Relaxed structures from a DFT study of P at the coincidence interface of Mo(110) with β-Si3N4(0001)

They can include metastable forms and reference structures, such as a clean host or a free molecule. Learned potentials proposed many of the starting structures, and made any amorphous part.

A periodic cell (Mo89N64PSi48), relaxed in r2SCAN with the first 43 atoms held:
202
Lattice="0 7.7175 0 -13.6428 0 0 -1.589 -1.1952 25.0863" pbc="T T T"
Mo -8.42 0.877 0.298
Mo -11.044 1.123 0.42
Mo -5.679 1.087 0.377
Mo -12.134 3.573 0.398
Mo -6.43 3.648 0.365
Mo -1.152 3.65 0.389
Mo -9.145 3.692 0.401
Mo -12.894 6.326 0.419
Mo -1.97 6.362 0.403
Mo -0.095 1.065 0.539
Mo -3.803 3.901 0.468
Mo -4.747 6.328 0.488
Mo -2.956 1.171 0.599
Mo -10.226 6.048 0.669
Mo -7.429 6.262 0.733
N -11.529 1.501 22.033
N -2.222 1.028 22.066
N -6.637 1.457 22.091
Si -14.833 2.458 22.116
N -9.056 4.964 22.099
N -4.761 5.199 22.065
N -13.46 5.405 22.12
Si -10.848 -0.092 22.189
Si -8.401 1.648 22.213
Si -4.013 3.615 22.18
N -2.261 3.849 22.215
Si -1.586 5.47 22.223
Si -7.99 6.339 22.232
N -9.079 0.025 22.329
N -4.514 -0.034 23.431
Si -12.052 2.371 23.426
N -13.751 2.521 23.428
Si -2.784 0.249 23.51
Si -5.623 1.343 23.496
Si -12.49 5.491 23.542
Si -5.175 6.053 23.508
N -11.491 -0.788 23.635
N -8.998 2.539 23.582
N -4.45 2.666 23.573
N -11.335 4.028 23.596
Si -9.538 4.213 23.588
N -6.906 6.341 23.62
N -2.11 6.243 23.74
Mo -10.154 2.362 2.579
Mo -7.405 2.406 2.601
Mo -0.168 4.98 2.606
Mo -11.983 7.522 2.645
Mo -6.497 -0.102 2.72
Mo -12.904 2.397 2.697
Mo -4.699 2.443 2.675
Mo -1.97 2.449 2.662
Mo -11.079 4.913 2.684
Mo -8.31 4.93 2.746
Mo -5.588 4.972 2.724
Mo -2.881 5.014 2.678
Mo -1.072 7.542 2.671
Mo -9.247 7.555 2.679
Mo -3.804 7.559 2.683
Mo -13.8 1.123 4.896
Mo -11.071 1.111 4.893
Mo -8.349 1.118 4.883
Mo -5.596 1.131 4.891
Mo -2.874 1.126 4.914
Mo -11.993 3.676 4.895
Mo -9.247 3.676 4.883
Mo -6.505 3.685 4.908
Mo -3.77 3.702 4.915
Mo -1.064 3.707 4.91
Mo -12.893 6.258 4.889
Mo -10.173 6.262 4.899
Mo -7.423 6.269 4.915
Mo -4.698 6.265 4.918
Mo -1.965 6.272 4.916
Mo -11.987 -0.155 7.124
Mo -9.242 -0.157 7.103
Mo -6.512 -0.155 7.145
Mo -1.061 -0.15 7.147
Mo -12.889 2.418 7.13
Mo -10.156 2.409 7.087
Mo -7.404 2.42 7.104
Mo -4.68 2.422 7.13
Mo -11.069 4.986 7.117
Mo -8.333 4.999 7.094
Mo -5.582 4.995 7.144
Mo -3.771 -0.157 7.151
Mo -1.964 2.42 7.153
Mo -13.791 4.984 7.168
Mo -2.874 5 7.165
Mo -11.066 1.126 9.333
Mo -8.319 1.139 9.301
Mo -5.619 1.068 9.321
Mo -9.212 3.711 9.28
Mo -6.513 3.723 9.293
Mo -12.87 6.279 9.338
Mo -2.888 1.113 9.384
Mo -13.809 1.185 9.401
Mo -11.944 3.687 9.373
Mo -3.774 3.71 9.404
Mo -1.067 3.722 9.406
Mo -10.167 6.268 9.363
Mo -7.435 6.251 9.354
Mo -4.715 6.267 9.443
Mo -1.989 6.286 9.441
P -10.182 2.577 11.235
Mo -9.243 0.001 11.383
Mo -4.759 2.413 11.382
Mo -12.069 -0.123 11.548
Mo -7.419 2.44 11.497
Mo -8.306 4.857 11.543
Mo -13.57 4.98 11.509
Mo -1.038 -0.174 11.558
Mo -6.518 -0.098 11.603
Mo -12.805 2.398 11.595
Mo -10.939 5.087 11.584
Mo -2.03 2.298 11.716
Mo -2.877 5.003 11.67
Mo -5.673 5.056 11.656
Mo -3.807 -0.029 11.792
N -2.336 0.69 13.143
N -11.825 1.157 13.435
N -6.722 1.293 13.437
N -2.359 3.655 13.366
Si -4.1 3.51 13.502
N -9.193 5.005 13.491
N -4.657 5.177 13.499
Si -1.342 6.092 13.475
Si -8.032 6.336 13.544
Si -10.906 -0.364 13.617
N -9.182 -0.01 13.627
Si -8.436 1.57 13.555
Si -14.309 3.351 13.602
N -13.662 4.994 13.795
N -4.578 0 14.712
Si -2.822 0.253 14.812
Si -5.67 1.385 14.838
Si -12.111 2.121 14.849
N -11.383 3.758 14.816
Si -9.641 4.048 14.867
Si -5.255 6.089 14.851
N -13.825 2.469 14.995
N -8.906 2.459 14.954
N -4.607 2.764 14.978
Si -12.432 5.145 15.024
N -7.021 6.255 14.963
N -2.02 6.438 15.006
N -11.405 6.555 15.063
N -2.337 1.082 16.295
N -11.62 1.345 16.347
N -6.628 1.415 16.331
Si -1.249 2.46 16.347
N -2.29 3.884 16.297
N -9.12 4.866 16.35
N -4.787 5.275 16.336
Si -10.861 -0.24 16.438
N -9.103 -0.03 16.385
Si -8.39 1.588 16.387
Si -4.053 3.671 16.36
Si -1.549 5.482 16.386
Si -8.048 6.267 16.39
N -13.434 5.267 16.453
N -4.575 0.009 17.737
Si -2.816 0.206 17.751
Si -5.623 1.428 17.768
Si -12.122 2.243 17.76
N -13.893 2.402 17.786
N -8.869 2.451 17.824
N -4.561 2.84 17.804
N -11.394 3.854 17.788
Si -9.628 4.045 17.801
Si -5.292 6.113 17.78
N -7.057 6.266 17.829
N -2.049 6.333 17.823
Si -12.437 5.274 17.868
N -11.364 6.675 17.889
N -2.296 1.03 19.206
N -11.609 1.426 19.214
N -6.604 1.457 19.224
Si -1.234 2.441 19.224
N -2.278 3.863 19.243
N -9.101 4.893 19.241
N -4.8 5.261 19.222
Si -10.845 -0.163 19.298
N -9.086 0.013 19.315
Si -8.368 1.623 19.28
Si -4.039 3.668 19.252
N -13.437 5.333 19.292
Si -1.567 5.476 19.281
Si -8.042 6.305 19.286
Si -12.103 2.316 20.623
N -13.869 2.446 20.643
N -4.566 0.001 20.677
Si -2.804 0.189 20.651
Si -5.611 1.426 20.661
N -8.864 2.477 20.721
N -4.527 2.812 20.692
N -11.382 3.927 20.712
Si -9.604 4.083 20.701
Si -12.428 5.347 20.711
Si -5.283 6.102 20.668
N -7.042 6.305 20.725
N -2.077 6.304 20.733
N -11.359 -0.97 20.754

A periodic cell (Mo89N64PSi48), relaxed in r2SCAN with the first 43 atoms held:
202
Lattice="0 7.7175 0 -13.6428 0 0 -1.589 -1.1952 25.0863" pbc="T T T"
Mo -8.42 0.877 0.298
Mo -11.044 1.123 0.42
Mo -5.679 1.087 0.377
Mo -12.134 3.573 0.398
Mo -6.43 3.648 0.365
Mo -1.152 3.65 0.389
Mo -9.145 3.692 0.401
Mo -12.894 6.326 0.419
Mo -1.97 6.362 0.403
Mo -0.095 1.065 0.539
Mo -3.803 3.901 0.468
Mo -4.747 6.328 0.488
Mo -2.956 1.171 0.599
Mo -10.226 6.048 0.669
Mo -7.429 6.262 0.733
N -11.529 1.501 22.033
N -2.222 1.028 22.066
N -6.637 1.457 22.091
Si -14.833 2.458 22.116
N -9.056 4.964 22.099
N -4.761 5.199 22.065
N -13.46 5.405 22.12
Si -10.848 -0.092 22.189
Si -8.401 1.648 22.213
Si -4.013 3.615 22.18
N -2.261 3.849 22.215
Si -1.586 5.47 22.223
Si -7.99 6.339 22.232
N -9.079 0.025 22.329
N -4.514 -0.034 23.431
Si -12.052 2.371 23.426
N -13.751 2.521 23.428
Si -2.784 0.249 23.51
Si -5.623 1.343 23.496
Si -12.49 5.491 23.542
Si -5.175 6.053 23.508
N -11.491 -0.788 23.635
N -8.998 2.539 23.582
N -4.45 2.666 23.573
N -11.335 4.028 23.596
Si -9.538 4.213 23.588
N -6.906 6.341 23.62
N -2.11 6.243 23.74
Mo -10.14 2.357 2.571
Mo -7.401 2.402 2.599
Mo -1.962 2.448 2.649
Mo -13.801 4.979 2.597
Mo -11.969 7.519 2.639
Mo -6.49 -0.106 2.717
Mo -12.892 2.395 2.697
Mo -4.693 2.441 2.672
Mo -11.067 4.908 2.684
Mo -8.299 4.925 2.743
Mo -5.586 4.968 2.72
Mo -2.871 5.013 2.673
Mo -9.239 7.548 2.68
Mo -1.06 7.539 2.668
Mo -3.801 7.556 2.677
Mo -13.782 1.122 4.876
Mo -11.047 1.106 4.893
Mo -8.333 1.114 4.879
Mo -5.59 1.123 4.882
Mo -2.861 1.122 4.899
Mo -11.962 3.671 4.88
Mo -9.23 3.665 4.887
Mo -6.494 3.678 4.908
Mo -3.761 3.692 4.898
Mo -1.046 3.705 4.903
Mo -12.868 6.253 4.88
Mo -10.147 6.254 4.894
Mo -7.413 6.259 4.915
Mo -4.683 6.255 4.915
Mo -1.951 6.264 4.898
Mo -11.949 -0.166 7.095
Mo -9.212 -0.169 7.112
Mo -6.489 -0.172 7.133
Mo -3.757 -0.169 7.112
Mo -1.038 -0.167 7.107
Mo -12.859 2.425 7.104
Mo -10.128 2.409 7.108
Mo -7.389 2.409 7.115
Mo -4.657 2.41 7.115
Mo -1.941 2.423 7.114
Mo -13.768 4.976 7.126
Mo -11.049 4.973 7.123
Mo -8.318 4.975 7.111
Mo -5.562 4.978 7.14
Mo -2.846 4.995 7.153
Mo -5.587 1.044 9.313
Mo -8.284 1.121 9.334
Mo -2.888 1.092 9.305
Mo -13.761 1.208 9.285
Mo -11.011 1.161 9.291
Mo -9.205 3.694 9.336
Mo -6.497 3.692 9.289
Mo -10.105 6.235 9.339
Mo -12.835 6.278 9.307
Mo -11.935 3.705 9.389
Mo -3.744 3.675 9.365
Mo -1.047 3.707 9.403
Mo -7.375 6.236 9.361
Mo -4.68 6.231 9.41
Mo -1.946 6.267 9.4
P -14.31 -0.156 11.181
Mo -11.887 -0.118 11.369
Mo -9.144 -0.147 11.412
Mo -4.68 2.38 11.351
Mo -7.346 2.403 11.496
Mo -13.611 5.107 11.524
Mo -12.85 2.42 11.594
Mo -10.185 2.378 11.584
Mo -8.279 4.842 11.553
Mo -2.878 4.909 11.628
Mo -10.939 5.029 11.614
Mo -5.613 4.99 11.647
Mo -6.43 -0.112 11.652
Mo -3.682 -0.103 11.663
Mo -2.008 1.876 11.79
N -2.382 3.476 13.24
N -2.244 0.343 13.338
N -11.563 1.484 13.351
Si -1.641 6.292 13.443
N -6.808 1.326 13.465
Si -14.322 3.458 13.528
Si -4.123 3.451 13.509
N -9.193 5.003 13.498
N -4.709 5.115 13.529
Si -10.925 -0.218 13.559
Si -8.538 1.632 13.584
Si -8.064 6.347 13.579
N -9.189 -0.004 13.66
N -13.795 5.216 13.747
N -4.675 -0.025 14.794
Si -12.087 2.299 14.845
N -11.431 3.934 14.816
Si -2.931 0.171 14.94
Si -5.738 1.371 14.858
Si -9.671 4.113 14.895
Si -5.3 6.051 14.879
N -8.951 2.516 15.013
N -13.821 2.567 14.952
N -4.623 2.718 14.991
Si -12.531 5.307 14.975
N -7.06 6.249 14.986
N -11.507 6.726 14.994
N -2.221 6.319 15.082
N -2.334 1.051 16.328
N -11.624 1.449 16.32
Si -1.255 2.446 16.318
N -2.322 3.837 16.308
Si -10.902 -0.156 16.406
N -9.139 0.016 16.394
N -6.669 1.43 16.361
Si -8.422 1.632 16.418
Si -4.082 3.637 16.37
N -9.167 4.925 16.375
N -4.84 5.231 16.359
N -13.484 5.329 16.439
Si -1.615 5.443 16.408
Si -8.083 6.311 16.411
N -4.591 -0.004 17.755
Si -2.828 0.189 17.784
Si -5.643 1.415 17.782
Si -12.141 2.29 17.759
N -13.909 2.41 17.773
N -4.575 2.817 17.822
N -11.423 3.9 17.795
Si -9.659 4.083 17.819
Si -12.469 5.32 17.845
Si -5.316 6.1 17.79
N -7.081 6.289 17.841
N -8.892 2.492 17.855
N -2.09 6.306 17.854
N -11.407 6.733 17.852
N -2.297 1.021 19.221
N -11.617 1.454 19.203
N -6.62 1.456 19.238
Si -1.243 2.439 19.22
N -4.822 5.248 19.229
Si -10.864 -0.14 19.282
N -9.104 0.033 19.317
Si -8.382 1.641 19.292
Si -4.05 3.659 19.257
N -2.29 3.856 19.254
N -9.126 4.921 19.257
N -13.45 5.349 19.288
Si -1.581 5.469 19.296
Si -8.059 6.326 19.297
Si -12.108 2.324 20.624
N -13.873 2.448 20.64
N -11.369 -0.957 20.741
N -4.571 -0.002 20.681
Si -2.809 0.185 20.66
Si -5.616 1.423 20.664
N -8.87 2.488 20.733
N -4.531 2.806 20.699
N -11.39 3.935 20.719
Si -9.615 4.091 20.706
Si -12.434 5.356 20.703
Si -5.291 6.1 20.67
N -7.049 6.313 20.729
N -2.086 6.3 20.745

A periodic cell (Mo89N64PSi48), relaxed in r2SCAN with the first 43 atoms held:
202
Lattice="0 7.7175 0 -13.6428 0 0 -1.589 -1.1952 25.0863" pbc="T T T"
Mo -8.42 0.877 0.298
Mo -11.044 1.123 0.42
Mo -5.679 1.087 0.377
Mo -12.134 3.573 0.398
Mo -6.43 3.648 0.365
Mo -1.152 3.65 0.389
Mo -9.145 3.692 0.401
Mo -12.894 6.326 0.419
Mo -1.97 6.362 0.403
Mo -0.095 1.065 0.539
Mo -3.803 3.901 0.468
Mo -4.747 6.328 0.488
Mo -2.956 1.171 0.599
Mo -10.226 6.048 0.669
Mo -7.429 6.262 0.733
N -11.529 1.501 22.033
N -2.222 1.028 22.066
N -6.637 1.457 22.091
Si -14.833 2.458 22.116
N -9.056 4.964 22.099
N -4.761 5.199 22.065
N -13.46 5.405 22.12
Si -10.848 -0.092 22.189
Si -8.401 1.648 22.213
Si -4.013 3.615 22.18
N -2.261 3.849 22.215
Si -1.586 5.47 22.223
Si -7.99 6.339 22.232
N -9.079 0.025 22.329
N -4.514 -0.034 23.431
Si -12.052 2.371 23.426
N -13.751 2.521 23.428
Si -2.784 0.249 23.51
Si -5.623 1.343 23.496
Si -12.49 5.491 23.542
Si -5.175 6.053 23.508
N -11.491 -0.788 23.635
N -8.998 2.539 23.582
N -4.45 2.666 23.573
N -11.335 4.028 23.596
Si -9.538 4.213 23.588
N -6.906 6.341 23.62
N -2.11 6.243 23.74
Mo -10.156 2.352 2.579
Mo -7.41 2.397 2.599
Mo -0.169 4.972 2.607
Mo -11.984 7.511 2.646
Mo -6.501 -0.111 2.717
Mo -12.903 2.387 2.698
Mo -4.7 2.435 2.671
Mo -1.968 2.442 2.657
Mo -11.082 4.906 2.683
Mo -8.313 4.92 2.742
Mo -5.593 4.964 2.719
Mo -2.88 5.007 2.678
Mo -9.252 7.544 2.679
Mo -1.07 7.533 2.675
Mo -3.806 7.552 2.68
Mo -13.801 1.109 4.897
Mo -11.074 1.092 4.901
Mo -8.354 1.105 4.882
Mo -5.601 1.119 4.878
Mo -2.876 1.113 4.91
Mo -11.991 3.658 4.899
Mo -9.257 3.656 4.886
Mo -6.51 3.67 4.905
Mo -3.77 3.692 4.904
Mo -1.063 3.693 4.909
Mo -12.891 6.242 4.892
Mo -10.174 6.241 4.899
Mo -7.433 6.249 4.91
Mo -4.702 6.25 4.912
Mo -1.965 6.259 4.911
Mo -11.984 -0.191 7.134
Mo -9.251 -0.194 7.106
Mo -6.517 -0.179 7.118
Mo -3.771 -0.169 7.13
Mo -1.065 -0.181 7.14
Mo -12.893 2.389 7.141
Mo -10.161 2.38 7.109
Mo -7.42 2.405 7.087
Mo -4.689 2.408 7.108
Mo -1.977 2.404 7.144
Mo -11.081 4.948 7.126
Mo -8.35 4.954 7.099
Mo -5.596 4.97 7.133
Mo -13.802 4.959 7.164
Mo -2.885 4.98 7.164
Mo -11.065 1.092 9.342
Mo -8.347 1.119 9.275
Mo -5.614 1.087 9.256
Mo -9.238 3.647 9.316
Mo -6.536 3.677 9.3
Mo -12.881 6.242 9.345
Mo -7.434 6.219 9.343
Mo -2.89 1.091 9.361
Mo -13.831 1.15 9.379
Mo -11.949 3.636 9.395
Mo -3.78 3.701 9.391
Mo -1.077 3.695 9.406
Mo -10.145 6.191 9.38
Mo -4.718 6.246 9.417
Mo -2.007 6.267 9.436
P -6.421 -0.193 11.21
Mo -9.004 -0.217 11.397
Mo -4.755 2.411 11.386
Mo -12.004 -0.156 11.462
Mo -7.346 2.32 11.519
Mo -13.584 4.955 11.508
Mo -1.074 -0.194 11.55
Mo -12.889 2.335 11.59
Mo -10.155 2.289 11.597
Mo -8.349 4.71 11.589
Mo -10.97 5.007 11.609
Mo -5.729 5.027 11.603
Mo -2.097 2.259 11.713
Mo -2.901 4.987 11.656
Mo -3.926 -0.021 11.843
N -2.377 0.661 13.113
N -11.534 1.371 13.329
N -2.381 3.647 13.351
Si -10.848 -0.346 13.548
Si -4.132 3.537 13.496
N -9.211 4.903 13.54
N -4.691 5.216 13.459
Si -1.372 6.09 13.467
N -9.102 -0.074 13.643
Si -8.543 1.607 13.627
N -6.838 1.676 13.561
Si -14.325 3.341 13.583
Si -8.071 6.213 13.588
N -13.693 4.993 13.796
N -4.637 0.059 14.642
Si -2.864 0.267 14.795
Si -5.741 1.49 14.841
Si -12.063 2.188 14.84
Si -5.262 6.118 14.835
N -11.416 3.826 14.854
Si -9.677 4.032 14.942
N -13.807 2.434 14.958
N -4.601 2.808 14.991
Si -12.459 5.209 15.007
N -7.023 6.241 14.962
N -2.064 6.444 14.995
N -11.434 6.633 15.008
N -9.036 2.43 15.065
N -2.346 1.091 16.276
N -11.623 1.371 16.333
Si -1.238 2.457 16.324
N -2.272 3.892 16.286
N -4.767 5.313 16.325
Si -10.869 -0.215 16.419
N -9.109 -0.029 16.405
N -6.647 1.445 16.364
Si -8.41 1.593 16.438
Si -4.04 3.698 16.359
N -9.13 4.882 16.382
N -13.441 5.313 16.444
Si -1.559 5.501 16.378
Si -8.052 6.278 16.403
N -4.576 0.031 17.728
Si -2.818 0.221 17.743
Si -5.624 1.452 17.775
Si -12.126 2.255 17.756
N -13.896 2.408 17.773
N -4.558 2.863 17.802
N -11.402 3.868 17.796
Si -9.635 4.055 17.829
Si -5.286 6.133 17.776
N -7.053 6.274 17.833
N -2.056 6.346 17.819
N -8.883 2.461 17.867
Si -12.442 5.293 17.86
N -11.371 6.693 17.871
N -2.295 1.038 19.201
N -11.613 1.432 19.208
N -6.602 1.469 19.234
Si -1.235 2.451 19.217
N -2.277 3.874 19.239
N -4.795 5.276 19.219
Si -10.845 -0.157 19.291
N -9.084 0.019 19.323
Si -8.366 1.629 19.302
Si -4.037 3.682 19.252
N -9.105 4.906 19.257
N -13.438 5.344 19.286
Si -1.568 5.487 19.277
Si -8.04 6.313 19.293
Si -2.801 0.194 20.648
Si -12.105 2.318 20.622
N -13.871 2.449 20.638
N -11.36 -0.966 20.747
N -4.563 0.007 20.676
Si -5.607 1.431 20.665
N -8.866 2.482 20.734
N -4.524 2.819 20.69
N -11.385 3.929 20.713
Si -9.608 4.086 20.708
Si -12.43 5.351 20.708
Si -5.28 6.108 20.669
N -7.039 6.31 20.728
N -2.075 6.309 20.732

A periodic cell (Mo90N64PSi48), relaxed in r2SCAN with the first 43 atoms held:
203
Lattice="0 7.7175 0 -13.6428 0 0 -1.589 -1.1952 25.0863" pbc="T T T"
Mo -8.42 0.877 0.298
Mo -11.044 1.123 0.42
Mo -5.679 1.087 0.377
Mo -12.134 3.573 0.398
Mo -6.43 3.648 0.365
Mo -1.152 3.65 0.389
Mo -9.145 3.692 0.401
Mo -12.894 6.326 0.419
Mo -1.97 6.362 0.403
Mo -0.095 1.065 0.539
Mo -3.803 3.901 0.468
Mo -4.747 6.328 0.488
Mo -2.956 1.171 0.599
Mo -10.226 6.048 0.669
Mo -7.429 6.262 0.733
N -11.529 1.501 22.033
N -2.222 1.028 22.066
N -6.637 1.457 22.091
Si -14.833 2.458 22.116
N -9.056 4.964 22.099
N -4.761 5.199 22.065
N -13.46 5.405 22.12
Si -10.848 -0.092 22.189
Si -8.401 1.648 22.213
Si -4.013 3.615 22.18
N -2.261 3.849 22.215
Si -1.586 5.47 22.223
Si -7.99 6.339 22.232
N -9.079 0.025 22.329
N -4.514 -0.034 23.431
Si -12.052 2.371 23.426
N -13.751 2.521 23.428
Si -2.784 0.249 23.51
Si -5.623 1.343 23.496
Si -12.49 5.491 23.542
Si -5.175 6.053 23.508
N -11.491 -0.788 23.635
N -8.998 2.539 23.582
N -4.45 2.666 23.573
N -11.335 4.028 23.596
Si -9.538 4.213 23.588
N -6.906 6.341 23.62
N -2.11 6.243 23.74
Mo -10.161 2.338 2.571
Mo -7.417 2.381 2.598
Mo -0.179 4.957 2.598
Mo -11.992 7.499 2.638
Mo -6.506 -0.123 2.716
Mo -12.912 2.374 2.695
Mo -4.711 2.422 2.67
Mo -1.983 2.429 2.656
Mo -11.088 4.892 2.675
Mo -8.318 4.905 2.736
Mo -5.603 4.951 2.719
Mo -2.891 4.994 2.674
Mo -9.257 7.528 2.68
Mo -3.819 7.54 2.675
Mo -1.081 7.52 2.666
Mo -13.821 1.083 4.882
Mo -11.084 1.065 4.885
Mo -8.365 1.079 4.874
Mo -5.62 1.093 4.883
Mo -2.897 1.089 4.903
Mo -12.003 3.626 4.877
Mo -9.265 3.631 4.876
Mo -6.527 3.645 4.9
Mo -3.797 3.662 4.905
Mo -1.085 3.665 4.896
Mo -12.905 6.217 4.876
Mo -10.183 6.217 4.884
Mo -7.447 6.228 4.909
Mo -4.721 6.224 4.907
Mo -1.99 6.231 4.896
Mo -12.012 -0.232 7.098
Mo -9.272 -0.222 7.105
Mo -6.538 -0.214 7.133
Mo -3.81 -0.205 7.13
Mo -1.097 -0.217 7.114
Mo -12.921 2.343 7.107
Mo -10.18 2.339 7.091
Mo -7.442 2.36 7.103
Mo -4.719 2.369 7.116
Mo -2.003 2.362 7.134
Mo -13.829 4.907 7.114
Mo -11.095 4.905 7.101
Mo -8.363 4.916 7.094
Mo -5.618 4.939 7.134
Mo -2.902 4.941 7.148
Mo -5.658 1.023 9.306
Mo -11.106 1.072 9.312
Mo -8.359 1.062 9.325
Mo -11.976 3.595 9.341
Mo -9.255 3.616 9.308
Mo -6.564 3.659 9.291
Mo -10.154 6.147 9.292
Mo -12.948 6.165 9.265
Mo -7.453 6.196 9.341
Mo -2.944 1.047 9.352
Mo -13.852 1.082 9.356
Mo -1.094 3.613 9.395
Mo -3.821 3.654 9.386
Mo -4.761 6.205 9.425
Mo -2.046 6.2 9.366
Mo -11.972 -0.409 11.313
Mo -9.252 -0.213 11.422
Mo -4.794 2.412 11.381
Mo -13.621 4.865 11.446
Mo -1.169 -0.227 11.473
Mo -7.447 2.39 11.49
Mo -11.057 4.848 11.502
Mo -6.528 -0.109 11.628
Mo -10.245 2.278 11.58
Mo -8.366 4.816 11.579
Mo -5.695 5.022 11.64
Mo -12.924 2.205 11.709
Mo -2.167 2.289 11.732
Mo -2.873 4.993 11.656
Mo -3.89 -0.081 11.757
N -2.475 0.693 13.097
P -13.361 0.261 13.208
N -2.336 3.657 13.368
Si -10.958 -0.112 13.543
N -6.789 1.342 13.453
N -11.301 1.678 13.496
Si -4.095 3.536 13.503
N -9.001 4.967 13.547
N -4.658 5.205 13.49
Si -1.347 6.104 13.472
N -9.173 -0.018 13.646
Si -8.527 1.618 13.602
Si -14.261 3.375 13.609
Si -7.99 6.379 13.589
N -13.636 5.046 13.766
N -4.603 0.035 14.732
Si -2.854 0.273 14.802
Si -5.699 1.42 14.838
Si -11.951 2.382 14.949
N -11.309 3.993 14.902
Si -9.557 4.135 14.931
Si -5.239 6.115 14.866
N -8.885 2.522 15.032
N -4.601 2.788 14.975
Si -12.409 5.325 15.007
N -6.985 6.313 15.004
N -2.07 6.443 14.987
N -11.371 6.728 15.008
N -13.711 2.601 15.05
N -2.295 1.109 16.269
Si -1.2 2.497 16.348
N -2.261 3.908 16.293
N -4.764 5.294 16.345
Si -10.82 -0.145 16.42
N -9.063 0.037 16.41
N -11.542 1.466 16.38
N -6.609 1.461 16.353
Si -8.36 1.65 16.43
Si -4.029 3.69 16.36
N -9.07 4.941 16.406
N -13.419 5.383 16.433
Si -1.544 5.522 16.373
Si -8.01 6.339 16.425
N -4.547 0.037 17.736
Si -2.79 0.237 17.739
Si -5.598 1.453 17.776
Si -12.096 2.305 17.797
N -13.87 2.435 17.803
N -4.533 2.859 17.806
N -11.381 3.92 17.815
Si -9.61 4.101 17.83
Si -5.263 6.14 17.789
N -2.044 6.357 17.818
N -8.849 2.508 17.861
Si -12.422 5.346 17.853
N -7.024 6.316 17.86
N -11.348 6.745 17.862
N -2.278 1.048 19.205
N -11.591 1.462 19.23
N -6.588 1.479 19.228
Si -1.222 2.463 19.23
N -2.264 3.884 19.245
N -4.783 5.277 19.228
Si -10.83 -0.13 19.295
N -9.071 0.044 19.326
Si -8.352 1.654 19.295
Si -4.022 3.685 19.256
N -9.092 4.934 19.269
N -13.426 5.372 19.28
Si -1.556 5.499 19.274
Si -8.025 6.339 19.304
Si -2.796 0.197 20.645
Si -12.099 2.334 20.637
N -11.355 -0.955 20.743
N -4.557 0.011 20.677
Si -5.603 1.435 20.665
N -13.863 2.46 20.651
N -8.857 2.494 20.733
N -4.517 2.819 20.69
N -11.38 3.943 20.722
Si -9.603 4.096 20.706
Si -12.426 5.363 20.706
Si -5.274 6.112 20.673
N -7.03 6.321 20.739
N -2.071 6.313 20.732
